Relaxed point defects in MgZn2O3 (Cmc21)

Each is one defect in a periodic cell, named by the atoms that it adds and removes. Nearby atoms may have rearranged, and its site needn't be the most stable one. Unless it was free, the lattice is the bulk crystal's, which may come from another functional.

One interstitial O atom (Mg12O37Zn24, charge -2), loosely relaxed in r2SCAN:
73
Lattice="-9.7321 0 0 -4.866 -8.4289 0 0 0 10.3637" pbc="T T T"
Zn -12.958 -6.585 0.1
Zn -6.498 -6.585 0.1
Mg -4.866 -3.725 0.116
O -9.733 -6.55 1.863
O -11.357 -3.75 1.898
O -8.112 -3.745 1.901
O -9.732 -0.916 1.878
O -6.446 -0.919 1.938
O -3.285 -0.92 1.932
O -12.992 -6.569 2.076
O -6.476 -6.569 2.075
O -4.87 -3.715 2.07
Mg -9.733 -4.68 2.491
Zn -8.11 -1.86 2.516
Zn -1.624 -1.863 2.509
Zn -11.319 -7.486 2.593
Zn -8.148 -7.488 2.593
Zn -6.535 -4.658 2.644
Zn -3.206 -4.658 2.64
Mg -4.864 -1.842 2.628
Mg -4.867 -7.548 2.659
O -9.729 -4.823 4.389
O -8.034 -1.801 4.447
O -1.696 -1.804 4.438
O -4.864 -7.593 4.622
O -11.333 -7.486 4.572
O -8.126 -7.486 4.572
O -6.517 -4.662 4.619
O -3.219 -4.665 4.616
O -4.862 -1.89 4.583
Zn -12.988 -6.57 5.176
Mg -9.73 -6.555 5.174
Zn -6.471 -6.567 5.175
Mg -4.868 -3.756 5.204
Zn -6.487 -0.935 5.184
Zn -3.237 -0.935 5.185
Zn -11.266 -3.719 5.26
Zn -8.206 -3.709 5.262
Mg -9.733 -1.129 5.318
O -9.744 -2.905 6.202
O -9.731 -6.466 7.141
O -13.004 -6.57 7.162
O -6.459 -6.566 7.162
O -4.87 -3.721 7.16
O -6.474 -0.92 7.169
O -3.246 -0.923 7.17
O -11.605 -3.86 7.406
O -7.868 -3.843 7.398
O -9.729 -0.742 7.36
Mg -9.734 -4.471 7.619
Zn -11.35 -7.452 7.725
Zn -8.112 -7.454 7.724
Zn -8.174 -1.929 7.687
Zn -1.546 -1.945 7.673
Mg -4.86 -1.873 7.767
Mg -4.866 -7.392 7.868
Zn -6.348 -4.761 7.908
Zn -3.4 -4.768 7.909
O -11.352 -7.468 9.728
O -8.105 -7.468 9.726
O -9.726 -4.664 9.667
O -8.094 -1.851 9.74
O -4.859 -1.906 9.74
O -1.623 -1.859 9.731
O -4.862 -7.456 9.825
O -6.416 -4.718 9.893
O -3.316 -4.718 9.894
Zn -11.366 -3.75 10.249
Mg -9.729 -6.521 10.261
Zn -8.092 -3.743 10.253
Mg -9.729 -0.935 10.266
Zn -6.477 -0.924 10.319
Zn -3.235 -0.928 10.313

One interstitial O atom (Mg12O37Zn24, charge -1, atomic moments summing to 0.9 μB), relaxed in r2SCAN:
73
Lattice="-9.7321 0 0 -4.866 -8.4289 0 0 0 10.3637" pbc="T T T"
Zn -12.966 -6.565 0.071
Zn -6.493 -6.564 0.071
Mg -4.866 -3.727 0.085
O -9.734 -6.552 1.875
O -11.36 -3.753 1.921
O -8.113 -3.752 1.926
O -9.735 -0.932 1.929
O -12.995 -6.574 2.05
O -6.474 -6.576 2.049
O -4.872 -3.723 2.042
O -6.459 -0.927 1.963
O -3.271 -0.929 1.96
Mg -9.736 -4.689 2.5
Zn -11.326 -7.484 2.592
Zn -8.143 -7.487 2.592
Zn -6.517 -4.678 2.62
Zn -3.227 -4.676 2.618
Zn -8.106 -1.87 2.551
Mg -4.865 -1.852 2.622
Zn -1.628 -1.874 2.552
Mg -4.867 -7.543 2.655
O -9.734 -4.825 4.405
O -8.046 -1.856 4.503
O -1.681 -1.862 4.506
O -4.864 -7.612 4.621
O -11.337 -7.501 4.575
O -8.123 -7.502 4.575
O -6.5 -4.693 4.602
O -3.232 -4.69 4.6
O -4.863 -1.898 4.58
Zn -12.989 -6.595 5.174
Mg -9.731 -6.575 5.175
Zn -6.47 -6.596 5.176
Zn -11.298 -3.77 5.207
Zn -8.163 -3.762 5.202
Mg -4.867 -3.76 5.196
Zn -6.481 -0.943 5.187
Zn -3.246 -0.945 5.188
Mg -9.729 -1.126 5.316
O -9.733 -3.007 6.201
O -9.732 -6.439 7.143
O -12.999 -6.561 7.164
O -6.469 -6.557 7.167
O -4.87 -3.708 7.156
O -6.458 -0.893 7.174
O -3.26 -0.896 7.174
O -11.592 -3.777 7.289
O -7.88 -3.757 7.299
O -9.728 -0.784 7.32
Mg -9.732 -4.48 7.648
Zn -11.34 -7.436 7.747
Zn -8.126 -7.439 7.747
Zn -1.6 -1.87 7.734
Mg -4.859 -1.858 7.777
Zn -8.116 -1.849 7.754
Mg -4.867 -7.412 7.851
Zn -6.371 -4.737 7.857
Zn -3.373 -4.743 7.856
O -11.351 -7.461 9.739
O -8.109 -7.462 9.739
O -9.729 -4.646 9.665
O -4.856 -1.893 9.748
O -1.62 -1.849 9.748
O -4.864 -7.466 9.81
O -6.437 -4.695 9.833
O -3.295 -4.696 9.831
O -8.095 -1.841 9.764
Mg -9.73 -6.512 10.276
Zn -11.364 -3.736 10.291
Zn -8.097 -3.733 10.296
Mg -9.729 -0.928 10.324
Zn -6.465 -0.912 10.344
Zn -3.241 -0.916 10.341

One interstitial Mg atom (Mg13O36Zn24, charge +2), loosely relaxed in r2SCAN:
73
Lattice="-9.7321 0 0 -4.866 -8.4289 0 0 0 10.3637" pbc="T T T"
Zn -12.976 -6.584 0.054
Zn -11.35 -3.759 0.077
Mg -4.879 -3.752 0.107
Mg -9.717 -0.935 0.083
Zn -6.51 -0.924 0.056
Zn -3.252 -0.94 0.07
O -9.746 -6.554 1.897
O -6.463 -6.572 1.914
O -8.12 -3.723 1.91
O -12.99 -6.532 2.042
O -6.474 -0.934 2.04
O -11.339 -3.754 2.075
O -4.885 -3.736 2.088
O -9.749 -0.924 2.055
O -3.254 -0.944 2.064
Zn -8.112 -7.444 2.475
Mg -9.68 -4.71 2.499
Zn -6.557 -4.716 2.512
Zn -11.346 -7.471 2.588
Mg -4.873 -7.474 2.613
Zn -3.248 -4.672 2.641
Zn -8.107 -1.881 2.599
Mg -4.872 -1.862 2.648
Zn -1.625 -1.872 2.636
O -8.122 -7.348 4.48
O -9.606 -4.778 4.466
O -6.622 -4.764 4.497
O -11.344 -7.481 4.587
O -4.866 -7.502 4.585
O -8.119 -1.874 4.593
O -3.257 -4.546 4.715
O -4.767 -1.946 4.675
O -1.719 -1.933 4.717
Zn -11.127 -3.898 4.977
Mg -5.09 -3.867 5.019
Zn -3.265 -0.68 4.986
Mg -9.738 -6.567 5.196
Zn -6.473 -6.572 5.209
Zn -12.975 -6.549 5.196
Zn -8.112 -3.731 5.208
Mg -9.748 -0.949 5.195
Zn -6.494 -0.931 5.201
Mg -3.198 -2.809 6.107
O -11.431 -3.695 7.096
O -4.778 -3.662 7.055
O -3.261 -1.058 7.097
O -12.991 -6.553 7.172
O -6.477 -6.561 7.181
O -9.733 -6.534 7.156
O -8.123 -3.743 7.179
O -9.733 -0.91 7.157
O -6.493 -0.925 7.17
Zn -11.363 -7.485 7.784
Zn -8.117 -7.515 7.753
Mg -4.854 -7.491 7.8
Mg -9.771 -4.653 7.771
Zn -6.476 -4.667 7.764
Zn -8.114 -1.852 7.789
Zn -3.261 -4.782 7.925
Mg -4.957 -1.822 7.906
Zn -1.521 -1.794 7.932
O -8.12 -7.529 9.721
O -9.762 -4.685 9.731
O -6.447 -4.665 9.728
O -11.363 -7.496 9.755
O -4.848 -7.525 9.76
O -3.264 -4.674 9.846
O -4.873 -1.896 9.836
O -8.124 -1.849 9.762
O -1.608 -1.873 9.851
Mg -9.738 -6.57 10.304
Zn -6.483 -6.566 10.296
Zn -8.108 -3.741 10.293

One interstitial Zn atom (Mg12O36Zn25, charge +2), loosely relaxed in r2SCAN:
73
Lattice="-9.7321 0 0 -4.866 -8.4289 0 0 0 10.3637" pbc="T T T"
Zn -12.975 -6.587 0.081
Zn -11.336 -3.766 0.099
Mg -4.879 -3.751 0.109
Mg -9.709 -0.93 0.098
Zn -6.516 -0.919 0.063
Zn -3.257 -0.936 0.082
O -9.742 -6.555 1.931
O -8.114 -3.724 1.946
O -6.467 -6.57 1.955
O -6.491 -0.924 2.04
O -12.992 -6.537 2.061
O -11.334 -3.754 2.101
O -4.882 -3.731 2.083
O -9.738 -0.911 2.061
O -3.265 -0.939 2.071
Zn -8.112 -7.449 2.524
Mg -9.676 -4.711 2.529
Zn -6.54 -4.708 2.541
Zn -11.349 -7.471 2.611
Mg -4.873 -7.472 2.642
Zn -3.255 -4.675 2.632
Zn -8.11 -1.876 2.621
Mg -4.891 -1.857 2.632
Zn -1.622 -1.852 2.602
O -8.126 -7.389 4.528
O -9.625 -4.768 4.501
O -6.597 -4.75 4.529
O -11.351 -7.471 4.605
O -4.868 -7.498 4.61
O -8.132 -1.874 4.611
O -4.844 -1.913 4.641
O -3.265 -4.578 4.699
O -1.685 -1.901 4.675
Zn -11.172 -3.856 4.909
Zn -3.293 -0.751 4.99
Mg -5.06 -3.827 5.052
Zn -12.981 -6.55 5.214
Mg -9.74 -6.568 5.214
Zn -6.482 -6.575 5.218
Zn -8.115 -3.731 5.218
Mg -9.745 -0.938 5.214
Zn -6.521 -0.916 5.213
Zn -3.152 -2.829 6.234
O -4.787 -3.67 7.1
O -12.988 -6.563 7.19
O -6.468 -6.563 7.195
O -9.726 -6.537 7.175
O -11.393 -3.718 7.165
O -8.114 -3.745 7.192
O -3.259 -1.037 7.152
O -9.731 -0.911 7.177
O -6.498 -0.922 7.186
Zn -11.354 -7.484 7.801
Zn -8.109 -7.489 7.779
Mg -4.852 -7.492 7.822
Mg -9.744 -4.665 7.794
Zn -6.497 -4.687 7.792
Zn -8.112 -1.858 7.805
Mg -4.963 -1.815 7.921
Zn -3.247 -4.812 7.957
Zn -1.501 -1.792 7.974
O -8.115 -7.523 9.744
O -11.359 -7.489 9.773
O -4.848 -7.52 9.78
O -9.745 -4.689 9.757
O -6.448 -4.672 9.75
O -8.125 -1.854 9.776
O -4.878 -1.892 9.85
O -3.257 -4.675 9.872
O -1.605 -1.874 9.887
Mg -9.733 -6.571 10.337
Zn -6.48 -6.569 10.339
Zn -8.1 -3.739 10.333

O in place of one Mg atom (Mg11O37Zn24, charge +2), loosely relaxed in r2SCAN:
72
Lattice="-9.7321 0 0 -4.866 -8.4289 0 0 0 10.3637" pbc="T T T"
Mg -9.758 -6.556 0.013
O -12.928 -6.485 1.925
O -9.728 -6.536 1.993
O -11.361 -3.745 1.967
O -8.125 -3.745 1.977
O -4.868 -3.729 1.967
O -9.767 -1.011 1.965
O -6.483 -0.938 1.98
O -3.256 -0.947 1.973
O -6.067 -6.852 2.219
Zn -11.394 -7.508 2.595
O -5.034 -7.441 2.617
Mg -9.748 -4.662 2.611
Zn -3.244 -4.66 2.605
Mg -4.873 -1.866 2.596
Zn -1.653 -1.893 2.607
Zn -8.111 -1.833 2.596
Zn -8.328 -7.632 2.703
Zn -6.489 -4.42 2.694
O -11.344 -7.488 4.559
O -8.123 -7.488 4.604
O -9.733 -4.699 4.573
O -6.494 -4.675 4.594
O -3.256 -4.665 4.567
O -8.112 -1.868 4.559
O -4.868 -1.891 4.56
O -1.63 -1.872 4.569
O -4.891 -7.455 4.677
Zn -12.941 -6.532 5.157
Mg -9.754 -6.548 5.221
Zn -6.526 -6.534 5.226
Zn -11.351 -3.749 5.201
Zn -8.146 -3.726 5.218
Mg -4.859 -3.746 5.217
Mg -9.738 -0.967 5.15
Zn -3.247 -0.976 5.225
Zn -6.486 -0.938 5.193
O -12.979 -6.54 7.128
O -9.74 -0.918 7.116
O -9.744 -6.532 7.181
O -6.505 -6.548 7.202
O -11.351 -3.74 7.175
O -8.13 -3.733 7.189
O -4.881 -3.725 7.174
O -6.485 -0.929 7.169
O -3.262 -0.941 7.19
Mg -4.85 -7.49 7.705
Zn -11.367 -7.488 7.772
Zn -8.153 -7.508 7.768
Mg -9.743 -4.667 7.797
Zn -3.247 -4.663 7.765
Zn -6.499 -4.642 7.769
Mg -4.882 -1.863 7.789
Zn -1.617 -1.863 7.768
Zn -8.118 -1.844 7.766
O -4.855 -7.505 9.69
O -3.269 -4.678 9.748
O -11.371 -7.482 9.76
O -8.131 -7.495 9.796
O -9.745 -4.701 9.765
O -6.497 -4.688 9.796
O -8.132 -1.854 9.757
O -4.882 -1.889 9.754
O -1.609 -1.859 9.756
Zn -6.485 -6.577 10.051
Zn -13.001 -6.548 10.333
Zn -11.372 -3.739 10.335
Zn -8.146 -3.724 10.332
Zn -3.251 -0.974 10.339
Mg -9.738 -0.918 10.343
Zn -6.497 -0.933 10.349
Mg -4.875 -3.747 10.359

O in place of one Mg atom (Mg11O37Zn24, charge -2), loosely relaxed in r2SCAN:
72
Lattice="-9.7321 0 0 -4.866 -8.4289 0 0 0 10.3637" pbc="T T T"
Mg -9.734 -6.579 0.04
Zn -11.373 -3.781 0.038
Mg -4.88 -3.76 0.012
Zn -3.254 -0.956 0.042
Mg -9.749 -0.893 0.002
Zn -6.5 -0.942 0.019
Zn -8.111 -3.745 0.067
O -12.674 -6.801 1.671
O -6.654 -6.491 1.835
O -9.755 -1.113 1.898
O -9.705 -6.561 1.998
O -11.393 -3.814 2.022
O -8.122 -3.762 2.031
O -4.889 -3.697 1.963
O -6.452 -1.031 1.994
O -3.285 -0.982 2.023
Zn -11.217 -7.617 2.615
Zn -8.034 -7.515 2.583
Zn -6.454 -4.759 2.557
Mg -9.734 -4.699 2.601
Zn -1.604 -1.87 2.579
Zn -8.156 -1.845 2.577
Zn -3.308 -4.584 2.703
Mg -4.87 -1.901 2.651
O -3.876 -6.442 2.795
O -11.324 -7.516 4.573
O -8.161 -7.508 4.579
O -9.738 -4.706 4.574
O -6.48 -4.668 4.567
O -8.12 -1.874 4.586
O -4.886 -1.895 4.612
O -1.634 -1.883 4.578
O -3.251 -4.581 4.712
Zn -13.051 -6.573 4.906
Mg -9.75 -6.56 5.196
Zn -6.554 -6.538 5.161
Zn -8.111 -3.752 5.165
Zn -11.327 -3.733 5.234
Mg -4.902 -3.748 5.247
Mg -9.751 -0.977 5.174
Zn -6.516 -0.943 5.212
Zn -3.243 -0.948 5.19
O -4.935 -7.519 5.266
O -12.924 -6.526 7.161
O -9.74 -6.531 7.152
O -6.601 -6.506 7.196
O -11.334 -3.755 7.213
O -8.143 -3.754 7.154
O -4.902 -3.712 7.198
O -9.755 -1.053 7.165
O -6.485 -0.955 7.188
O -3.27 -0.962 7.176
Mg -4.889 -7.5 7.415
Zn -11.367 -7.482 7.746
Zn -3.259 -4.692 7.734
Zn -8.143 -7.51 7.787
Mg -9.73 -4.687 7.813
Zn -6.522 -4.673 7.802
Zn -8.127 -1.886 7.795
Mg -4.878 -1.864 7.811
Zn -1.641 -1.884 7.826
O -4.916 -7.543 9.502
O -11.32 -7.514 9.731
O -8.16 -7.536 9.75
O -3.275 -4.675 9.74
O -9.731 -4.714 9.779
O -6.495 -4.661 9.762
O -8.124 -1.874 9.766
O -4.873 -1.899 9.761
O -1.636 -1.898 9.796
Zn -13.062 -6.615 10.132
Zn -6.452 -6.606 10.311

O in place of one Mg atom (Mg11O37Zn24, charge -4), relaxed in r2SCAN:
72
Lattice="-9.7321 0 0 -4.866 -8.4289 0 0 0 10.3637" pbc="T T T"
Zn -3.148 -0.958 0.027
Mg -9.693 -0.902 0.003
Zn -8.018 -3.887 0.104
Zn -11.31 -3.828 0.123
Mg -4.798 -3.79 0.062
Zn -6.411 -0.949 0.057
Mg -9.393 -6.573 0.239
O -7.565 -5.998 1.085
O -12.818 -6.671 1.788
O -9.764 -0.956 1.91
O -4.949 -3.77 2.004
O -11.35 -3.732 2.03
O -6.408 -1.006 2.028
O -3.201 -0.852 2.004
O -8.214 -3.606 2.079
O -9.758 -6.581 2.227
Zn -1.563 -1.882 2.545
Zn -11.365 -7.538 2.603
Zn -7.68 -7.339 2.553
Mg -9.783 -4.673 2.606
Zn -6.686 -4.728 2.571
Mg -4.774 -1.903 2.59
Zn -8.168 -1.718 2.589
Zn -4.099 -5.451 2.767
O -5.845 -6.427 3.06
O -11.3 -7.551 4.624
O -8.028 -7.501 4.583
O -3.34 -4.795 4.581
O -9.759 -4.681 4.578
O -4.809 -1.878 4.558
O -1.588 -1.911 4.581
O -8.109 -1.811 4.608
O -6.547 -4.488 4.752
Mg -9.664 -6.577 5.025
Zn -6.312 -6.492 5
Zn -11.443 -3.812 5.071
Zn -3.187 -0.92 5.132
Zn -8.203 -3.679 5.209
Mg -4.854 -3.723 5.173
Zn -6.449 -0.982 5.214
Zn -12.847 -6.605 5.304
Mg -9.734 -0.998 5.255
O -4.739 -7.562 5.424
O -9.69 -6.541 7.023
O -11.331 -3.803 7.1
O -4.784 -3.695 7.124
O -3.218 -1.016 7.115
O -6.486 -6.498 7.175
O -8.172 -3.73 7.199
O -6.419 -0.98 7.221
O -12.802 -6.558 7.333
O -9.714 -1.083 7.251
Mg -4.814 -7.524 7.487
Zn -8.073 -7.515 7.592
Zn -6.474 -4.623 7.633
Mg -9.736 -4.731 7.79
Zn -3.22 -4.68 7.795
Zn -1.618 -1.957 7.8
Mg -4.801 -1.887 7.842
Zn -11.183 -7.511 7.858
Zn -8.068 -1.898 7.884
O -8.104 -7.668 9.517
O -4.815 -7.519 9.547
O -6.36 -4.542 9.577
O -3.206 -4.688 9.75
O -11.115 -7.508 9.821
O -9.697 -4.755 9.755
O -8.047 -1.888 9.84
O -4.782 -1.93 9.8
O -1.555 -1.941 9.764
Zn -6.427 -6.551 10.035
Zn -12.883 -6.629 10.259

O in place of one Mg atom (Mg11O37Zn24, charge +1, atomic moments summing to 0.9 μB), loosely relaxed in r2SCAN:
72
Lattice="-9.7321 0 0 -4.866 -8.4289 0 0 0 10.3637" pbc="T T T"
Mg -9.737 -6.562 0.023
Mg -4.866 -3.756 0.009
O -12.879 -6.474 1.918
O -9.772 -1.07 1.922
O -6.311 -6.743 2.03
O -9.709 -6.541 1.997
O -8.119 -3.755 1.988
O -11.355 -3.746 1.98
O -4.876 -3.73 1.981
O -6.481 -0.945 1.985
O -3.265 -0.946 1.975
O -5.242 -7.417 2.471
Zn -11.388 -7.508 2.598
Mg -9.749 -4.671 2.612
Zn -3.255 -4.674 2.612
Mg -4.871 -1.865 2.605
Zn -1.677 -1.897 2.613
Zn -8.094 -1.848 2.604
Zn -8.228 -7.581 2.673
Zn -6.483 -4.518 2.674
O -11.335 -7.49 4.567
O -8.122 -7.485 4.604
O -9.735 -4.695 4.575
O -6.498 -4.675 4.595
O -3.257 -4.656 4.577
O -8.12 -1.866 4.564
O -4.872 -1.892 4.568
O -1.63 -1.868 4.574
O -4.88 -7.462 4.786
Zn -12.946 -6.535 5.153
Mg -9.746 -6.55 5.212
Zn -6.517 -6.54 5.226
Zn -11.355 -3.745 5.202
Zn -8.142 -3.729 5.218
Mg -4.866 -3.749 5.215
Mg -9.744 -0.951 5.161
Zn -3.252 -0.957 5.216
Zn -6.49 -0.933 5.195
O -12.963 -6.528 7.148
O -9.737 -0.926 7.136
O -9.732 -6.524 7.173
O -6.508 -6.539 7.218
O -11.345 -3.737 7.177
O -8.127 -3.732 7.191
O -4.881 -3.719 7.173
O -6.48 -0.922 7.173
O -3.266 -0.937 7.189
Mg -4.847 -7.477 7.69
Zn -11.357 -7.469 7.775
Zn -8.141 -7.497 7.778
Mg -9.739 -4.666 7.798
Zn -3.247 -4.661 7.773
Zn -6.496 -4.65 7.779
Mg -4.88 -1.861 7.793
Zn -1.621 -1.86 7.768
Zn -8.112 -1.842 7.769
O -4.84 -7.511 9.672
O -11.339 -7.49 9.761
O -8.112 -7.493 9.795
O -9.737 -4.705 9.765
O -6.489 -4.69 9.8
O -3.263 -4.678 9.755
O -8.119 -1.862 9.76
O -4.874 -1.898 9.758
O -1.609 -1.868 9.753
Zn -6.45 -6.584 10.158
Zn -12.984 -6.566 10.337
Zn -8.134 -3.734 10.343
Zn -3.246 -0.967 10.342
Mg -9.733 -0.917 10.309
Zn -11.363 -3.75 10.353
Zn -6.487 -0.934 10.355

O in place of one Mg atom (Mg11O37Zn24, charge -1, atomic moments summing to 0.9 μB), relaxed in r2SCAN:
72
Lattice="-9.7321 0 0 -4.866 -8.4289 0 0 0 10.3637" pbc="T T T"
Mg -9.719 -6.585 0.039
Zn -11.353 -3.77 0.036
Zn -8.112 -3.757 0.049
Mg -4.893 -3.757 0.014
Zn -6.501 -0.964 0.006
Zn -3.248 -0.963 0.033
O -12.787 -6.837 1.709
O -6.584 -6.518 1.879
O -9.743 -1.093 1.891
O -9.734 -6.56 2.004
O -11.387 -3.807 2.021
O -8.122 -3.774 2.017
O -4.912 -3.682 1.971
O -6.474 -1.009 1.987
O -3.287 -0.972 2.015
Zn -8.025 -7.51 2.58
O -3.95 -6.405 2.64
Zn -6.484 -4.753 2.567
Mg -9.733 -4.691 2.605
Zn -8.163 -1.865 2.581
Mg -4.886 -1.871 2.642
Zn -1.598 -1.829 2.577
Zn -11.198 -7.636 2.652
Zn -3.316 -4.456 2.697
O -11.35 -7.49 4.587
O -8.147 -7.499 4.569
O -9.74 -4.715 4.573
O -6.475 -4.677 4.563
O -3.254 -4.628 4.643
O -8.116 -1.886 4.58
O -4.887 -1.893 4.602
O -1.64 -1.888 4.571
Zn -12.996 -6.544 5.147
O -4.887 -7.519 5.246
Mg -9.736 -6.565 5.206
Zn -6.521 -6.547 5.157
Zn -8.108 -3.767 5.166
Zn -11.321 -3.734 5.222
Mg -4.902 -3.749 5.234
Mg -9.746 -0.986 5.173
Zn -6.521 -0.947 5.212
Zn -3.246 -0.938 5.184
O -12.922 -6.518 7.229
O -9.743 -6.538 7.162
O -6.595 -6.52 7.187
O -11.341 -3.766 7.193
O -8.134 -3.762 7.152
O -4.891 -3.723 7.186
O -9.761 -1.051 7.16
O -6.494 -0.954 7.183
O -3.28 -0.959 7.166
Mg -4.904 -7.513 7.439
Zn -11.337 -7.506 7.771
Zn -8.139 -7.512 7.791
Mg -9.727 -4.686 7.805
Zn -6.519 -4.69 7.796
Zn -3.254 -4.652 7.773
Zn -8.137 -1.896 7.786
Mg -4.884 -1.868 7.802
Zn -1.655 -1.887 7.797
O -4.907 -7.553 9.524
O -11.326 -7.512 9.764
O -8.14 -7.531 9.762
O -9.737 -4.723 9.773
O -6.491 -4.679 9.763
O -3.271 -4.67 9.775
O -8.121 -1.887 9.757
O -4.873 -1.902 9.756
O -1.64 -1.904 9.771
Zn -13.047 -6.602 10.026
Zn -6.441 -6.609 10.332
Mg -9.749 -0.917 10.351

O in place of one Mg atom (Mg11O37Zn24, charge -3, atomic moments summing to 0.9 μB), relaxed in r2SCAN:
72
Lattice="-9.7321 0 0 -4.866 -8.4289 0 0 0 10.3637" pbc="T T T"
Zn -6.473 -0.962 0.041
Zn -3.233 -0.951 0.014
Mg -9.736 -0.916 0
Mg -9.697 -6.605 0.086
Zn -11.392 -3.812 0.129
Zn -8.08 -3.803 0.072
O -6.865 -6.357 1.615
O -12.612 -6.483 1.68
O -4.886 -3.677 1.933
O -9.76 -1.075 1.901
O -9.697 -6.591 2.044
O -8.133 -3.749 2.038
O -6.457 -0.986 2.017
O -3.253 -0.96 1.992
O -11.424 -3.8 2.074
Zn -11.364 -7.525 2.589
Zn -8.011 -7.512 2.566
Zn -3.522 -4.977 2.613
Mg -9.766 -4.707 2.582
Zn -6.467 -4.731 2.634
Mg -4.841 -1.884 2.606
Zn -1.595 -1.903 2.571
Zn -8.166 -1.838 2.575
O -5.204 -6.206 3.239
O -11.288 -7.515 4.588
O -8.036 -7.489 4.553
O -9.748 -4.711 4.556
O -3.262 -4.7 4.62
O -8.127 -1.862 4.582
O -4.833 -1.877 4.571
O -1.61 -1.896 4.591
O -6.56 -4.527 4.709
Zn -6.3 -6.526 4.929
Mg -9.661 -6.568 5.134
Zn -11.369 -3.78 5.15
Zn -12.913 -6.573 5.201
Zn -8.194 -3.719 5.224
Mg -4.869 -3.745 5.178
Mg -9.735 -1.024 5.248
Zn -6.495 -0.97 5.159
Zn -3.205 -0.922 5.163
O -4.758 -7.594 5.412
O -9.695 -6.535 7.097
O -11.327 -3.776 7.15
O -4.846 -3.702 7.137
O -6.52 -6.519 7.156
O -8.173 -3.75 7.21
O -9.737 -1.095 7.242
O -6.466 -0.976 7.151
O -3.246 -0.969 7.15
O -12.851 -6.521 7.258
Mg -4.839 -7.526 7.462
Zn -8.078 -7.494 7.713
Zn -6.495 -4.67 7.685
Zn -11.272 -7.515 7.755
Mg -9.748 -4.71 7.829
Zn -3.242 -4.662 7.767
Zn -8.081 -1.896 7.848
Mg -4.853 -1.87 7.786
Zn -1.645 -1.929 7.83
O -4.843 -7.554 9.521
O -11.248 -7.563 9.708
O -8.142 -7.546 9.682
O -3.266 -4.66 9.722
O -6.469 -4.639 9.666
O -4.853 -1.904 9.737
O -9.741 -4.739 9.8
O -8.098 -1.897 9.81
O -1.624 -1.926 9.795
Zn -12.978 -6.623 10.207
Zn -6.418 -6.592 10.161
Mg -4.872 -3.766 10.362

O in place of one Zn atom (Mg12O37Zn23, charge +2), loosely relaxed in r2SCAN:
72
Lattice="-9.7321 0 0 -4.866 -8.4289 0 0 0 10.3637" pbc="T T T"
Zn -8.098 -3.746 0.002
Zn -3.231 -0.936 -0.001
Zn -6.599 -6.445 0.099
Mg -9.667 -1.026 0.097
O -13.247 -6.687 0.241
O -13.177 -6.663 1.703
O -9.772 -6.541 1.946
O -6.546 -6.555 2.032
O -11.352 -3.768 1.962
O -8.125 -3.757 1.985
O -4.9 -3.755 1.961
O -9.754 -0.968 2.03
O -6.514 -0.98 1.969
O -3.27 -0.95 1.989
Zn -11.294 -7.569 2.534
Zn -3.265 -4.596 2.534
Zn -8.172 -7.512 2.619
Mg -9.737 -4.686 2.596
Zn -6.516 -4.674 2.643
Zn -8.125 -1.902 2.647
Mg -4.883 -1.886 2.592
Zn -1.659 -1.896 2.615
Mg -5.025 -7.573 2.65
O -11.372 -7.496 4.488
O -3.246 -4.715 4.485
O -8.127 -7.494 4.594
O -4.869 -7.514 4.584
O -9.732 -4.708 4.561
O -6.478 -4.695 4.609
O -8.131 -1.874 4.615
O -4.863 -1.895 4.559
O -1.614 -1.881 4.596
Zn -12.975 -6.569 5.161
Mg -9.755 -6.569 5.177
Zn -6.501 -6.567 5.223
Zn -11.353 -3.769 5.161
Zn -8.115 -3.763 5.194
Mg -4.85 -3.764 5.173
Mg -9.739 -0.944 5.249
Zn -6.485 -0.948 5.167
Zn -3.248 -0.947 5.195
O -12.931 -6.515 7.141
O -9.724 -6.532 7.145
O -11.328 -3.72 7.14
O -4.845 -3.731 7.137
O -6.472 -0.923 7.141
O -6.431 -6.561 7.224
O -8.111 -3.736 7.172
O -9.706 -0.855 7.24
O -3.237 -0.923 7.175
Zn -11.34 -7.481 7.773
Zn -8.102 -7.474 7.766
Mg -4.787 -7.42 7.807
Mg -9.721 -4.67 7.769
Zn -6.479 -4.655 7.751
Zn -3.219 -4.651 7.773
Zn -8.086 -1.868 7.771
Mg -4.851 -1.861 7.772
Zn -1.61 -1.843 7.776
O -11.169 -7.627 9.666
O -9.709 -4.683 9.74
O -6.464 -4.673 9.742
O -3.208 -4.459 9.67
O -4.836 -1.888 9.746
O -8.066 -7.48 9.761
O -8.093 -1.883 9.755
O -1.566 -1.815 9.765
O -4.706 -7.402 10.071
Mg -9.717 -6.545 10.342
Zn -11.313 -3.722 10.338
Zn -6.463 -0.973 10.345
Mg -4.868 -3.741 10.36
